Relaxed structures: K2CdTiO4

Shear strain was applied to K2CdTiO4 between [001] and [110]. The strain is the decrease of the right angle between them, in hundredths of a radian. Only the atoms relaxed in the strained cells.

K2CdTiO4 (I-4), relaxed in PBEsol:
{"group": "I-4", "cell": {"a": 5.786, "c": 8.279}, "sites": [["Cd", "2b", 0, 0, 0.5], ["K", "2a", 0, 0, 0], ["K", "2d", 0, 0.5, 0.75], ["O", "8g", 0.1537, 0.2836, 0.3685], ["Ti", "2c", 0, 0.5, 0.25]]}

K2CdTiO4 (I-4), relaxed in r2SCAN+D3(BJ)-ATM:
{"group": "I-4", "cell": {"a": 5.925, "c": 7.737}, "sites": [["Cd", "2b", 0, 0, 0.5], ["K", "2a", 0, 0, 0], ["K", "2d", 0, 0.5, 0.75], ["O", "8g", 0.1525, 0.2891, 0.3756], ["Ti", "2c", 0, 0.5, 0.25]]}

K2CdTiO4 (I-4), relaxed in HSE06 (doubtful: it relaxed to a cell whose proportions differ from the given one's by over 8%):
{"group": "I-4", "cell": {"a": 5.777, "c": 8.547}, "sites": [["Cd", "2b", 0, 0, 0.5], ["K", "2a", 0, 0, 0], ["K", "2d", 0, 0.5, 0.75], ["O", "8g", 0.1488, 0.2827, 0.3661], ["Ti", "2c", 0, 0.5, 0.25]]}

K2CdTiO4 (I-4), +1.12% shear strain between [001] and [110], relaxed in r2SCAN:
8
Lattice="3.9715 0.0237 4.1766 3.9715 0.0237 -4.1766 -3.9496 4.1529 0" pbc="T T T"
K 0.022 4.171 -4.168
K 1.997 2.096 -2.087
O 4.994 0.601 -1.827
O -0.988 2.341 -0.576
Cd 0.022 4.172 -0.004
O 2.963 1.854 0.56
O 1.018 3.618 1.839
Ti 1.997 2.1 2.087

K2CdTiO4 (I-4), +1.12% shear strain between [001] and [110], relaxed in PBEsol:
8
Lattice="4.1387 0.0232 4.0919 4.1387 0.0232 -4.0919 -4.1158 4.0687 0" pbc="T T T"
K 0.023 4.086 -4.084
K 2.081 2.053 -2.046
O 5.238 0.566 -1.784
O -1.068 2.3 -0.539
Cd 0.023 4.087 -0.004
O 3.053 1.809 0.524
O 1.1 3.571 1.795
Ti 2.081 2.057 2.045

K2CdTiO4 (I-4), +1.12% shear strain between [001] and [110], relaxed in r2SCAN+D3(BJ)-ATM:
8
Lattice="3.8708 0.0237 4.189 3.8708 0.0237 -4.189 -3.8493 4.1653 0" pbc="T T T"
K 0.021 4.184 -4.181
K 1.946 2.103 -2.094
O 4.848 0.604 -1.844
O -0.945 2.337 -0.579
Cd 0.022 4.185 -0.004
O 2.908 1.871 0.564
O 0.973 3.627 1.855
Ti 1.946 2.106 2.094

K2CdTiO4 (I-4), +1.12% shear strain between [001] and [110], relaxed in HSE06 (doubtful: it relaxed to a cell whose proportions differ from the given one's by over 8%):
8
Lattice="4.2746 0.0232 4.0846 4.2746 0.0232 -4.0846 -4.251 4.0614 0" pbc="T T T"
K 0.023 4.078 -4.077
K 2.149 2.05 -2.042
O 5.431 0.581 -1.757
O -1.124 2.319 -0.554
Cd 0.024 4.08 -0.004
O 3.132 1.782 0.54
O 1.157 3.549 1.768
Ti 2.149 2.054 2.042

K2CdTiO4 (I-4), +2.25% shear strain between [001] and [110], relaxed in r2SCAN:
8
Lattice="3.9715 0.0476 4.1766 3.9715 0.0476 -4.1766 -3.9274 4.129 0" pbc="T T T"
K 0.044 4.167 -4.16
K 2.008 2.104 -2.085
O 5.007 0.635 -1.822
O -0.967 2.338 -0.585
Cd 0.045 4.168 -0.008
O 2.964 1.875 0.551
O 1.027 3.628 1.845
Ti 2.008 2.111 2.086

K2CdTiO4 (I-4), +2.25% shear strain between [001] and [110], relaxed in PBEsol:
8
Lattice="4.1387 0.0466 4.0919 4.1387 0.0466 -4.0919 -4.0927 4.0453 0" pbc="T T T"
K 0.046 4.08 -4.076
K 2.092 2.06 -2.046
O 5.249 0.6 -1.778
O -1.047 2.297 -0.546
Cd 0.046 4.082 -0.008
O 3.055 1.829 0.517
O 1.112 3.582 1.8
Ti 2.093 2.069 2.045

K2CdTiO4 (I-4), +2.25% shear strain between [001] and [110], relaxed in r2SCAN+D3(BJ)-ATM:
8
Lattice="3.8708 0.0477 4.189 3.8708 0.0477 -4.189 -3.8277 4.1413 0" pbc="T T T"
K 0.043 4.179 -4.172
K 1.957 2.112 -2.092
O 4.861 0.638 -1.839
O -0.924 2.334 -0.587
Cd 0.043 4.18 -0.008
O 2.909 1.892 0.556
O 0.981 3.636 1.861
Ti 1.957 2.117 2.093

K2CdTiO4 (I-4), +2.25% shear strain between [001] and [110], relaxed in HSE06 (doubtful: it relaxed to a cell whose proportions differ from the given one's by over 8%):
8
Lattice="4.2746 0.0465 4.0846 4.2746 0.0465 -4.0846 -4.2271 4.0381 0" pbc="T T T"
K 0.047 4.072 -4.07
K 2.161 2.057 -2.043
O 5.442 0.616 -1.751
O -1.102 2.315 -0.561
Cd 0.048 4.075 -0.009
O 3.134 1.802 0.533
O 1.17 3.56 1.774
Ti 2.161 2.066 2.042

K2CdTiO4 (I-4), +3.38% shear strain between [001] and [110], relaxed in r2SCAN:
8
Lattice="3.9715 0.0715 4.1766 3.9715 0.0715 -4.1766 -3.9052 4.1051 0" pbc="T T T"
K 0.065 4.161 -4.151
K 2.019 2.113 -2.084
O 5.02 0.669 -1.816
O -0.945 2.335 -0.594
Cd 0.067 4.163 -0.012
O 2.965 1.896 0.543
O 1.035 3.636 1.851
Ti 2.019 2.122 2.085

K2CdTiO4 (I-4), +3.38% shear strain between [001] and [110], relaxed in PBEsol:
8
Lattice="4.1387 0.07 4.0919 4.1387 0.07 -4.0919 -4.0696 4.0219 0" pbc="T T T"
K 0.068 4.074 -4.068
K 2.104 2.067 -2.046
O 5.261 0.635 -1.773
O -1.027 2.294 -0.553
Cd 0.07 4.077 -0.013
O 3.058 1.85 0.511
O 1.123 3.593 1.806
Ti 2.104 2.08 2.044

K2CdTiO4 (I-4), +3.38% shear strain between [001] and [110], relaxed in r2SCAN+D3(BJ)-ATM:
8
Lattice="3.8708 0.0717 4.189 3.8708 0.0717 -4.189 -3.8061 4.1174 0" pbc="T T T"
K 0.064 4.175 -4.164
K 1.968 2.121 -2.09
O 4.876 0.67 -1.832
O -0.904 2.332 -0.596
Cd 0.066 4.176 -0.012
O 2.91 1.914 0.547
O 0.987 3.643 1.867
Ti 1.968 2.128 2.091

K2CdTiO4 (I-4), +3.38% shear strain between [001] and [110], relaxed in HSE06 (doubtful: it relaxed to a cell whose proportions differ from the given one's by over 8%):
8
Lattice="4.2746 0.0699 4.0846 4.2746 0.0699 -4.0846 -4.2033 4.0147 0" pbc="T T T"
K 0.07 4.066 -4.063
K 2.173 2.064 -2.043
O 5.453 0.651 -1.745
O -1.081 2.312 -0.568
Cd 0.072 4.07 -0.013
O 3.138 1.821 0.526
O 1.182 3.571 1.779
Ti 2.173 2.077 2.041
